Relaxed surfaces of ZnMnO3 (R-3)

Miller indices refer to the conventional cell with roughly a = 5.0 Å, c = 13.8 Å. A slab's termination, or an adsorbate's site, needn't be the most stable one. Unless it was free, the lattice is the bulk crystal's, which may come from another functional.

A (0001) slab with H2O added as an adsorbate (2 H, 4 Mn, 13 O and 4 Zn atoms, net moment 12 μB), relaxed in r2SCAN+rVV10 with the first 11 atoms held:
23
Lattice="4.9366 0 0 -2.4683 4.2752 0 0 0 22.5267" pbc="T T F"
Zn 0 0 6.416
O 3.084 0.025 6.644
O 0.947 1.592 6.644
O 3.373 2.659 6.644
Mn 0 2.85 7.633
Mn 2.468 1.425 7.754
O -0.853 1.568 8.76
O 1.537 2.753 8.76
O -0.684 4.23 8.76
Zn 0 0 9.629
Zn 0 2.85 10.398
O 3.407 0.099 11.256
O 0.851 1.272 11.259
O 3.147 2.886 11.255
Mn 2.458 1.411 12.258
Mn 2.469 4.255 12.379
O 1.559 0.165 13.348
O 1.844 2.799 13.349
O 3.982 1.234 13.435
Zn -0.01 2.828 13.826
H 3.382 0.37 14.954
O 0.66 3.905 15.56
H 1.51 3.498 15.77

A (0001) slab (4 Mn, 12 O and 4 Zn atoms, net moment 12 μB), relaxed in r2SCAN+rVV10 with the first 11 atoms held:
20
Lattice="4.9366 0 0 -2.4683 4.2752 0 0 0 22.5267" pbc="T T F"
Zn 0 0 6.416
O 3.084 0.025 6.644
O 0.947 1.592 6.644
O 3.373 2.659 6.644
Mn 0 2.85 7.633
Mn 2.468 1.425 7.754
O -0.853 1.568 8.76
O 1.537 2.753 8.76
O -0.684 4.23 8.76
Zn 0 0 9.629
Zn 0 2.85 10.398
O 3.4 0.097 11.27
O 0.852 1.283 11.269
O 3.154 2.897 11.269
Mn 2.469 1.426 12.276
Mn 0.001 0.001 12.395
O 1.564 0.193 13.385
O 3.99 1.259 13.385
O 1.853 2.826 13.385
Zn 0.001 2.851 13.612
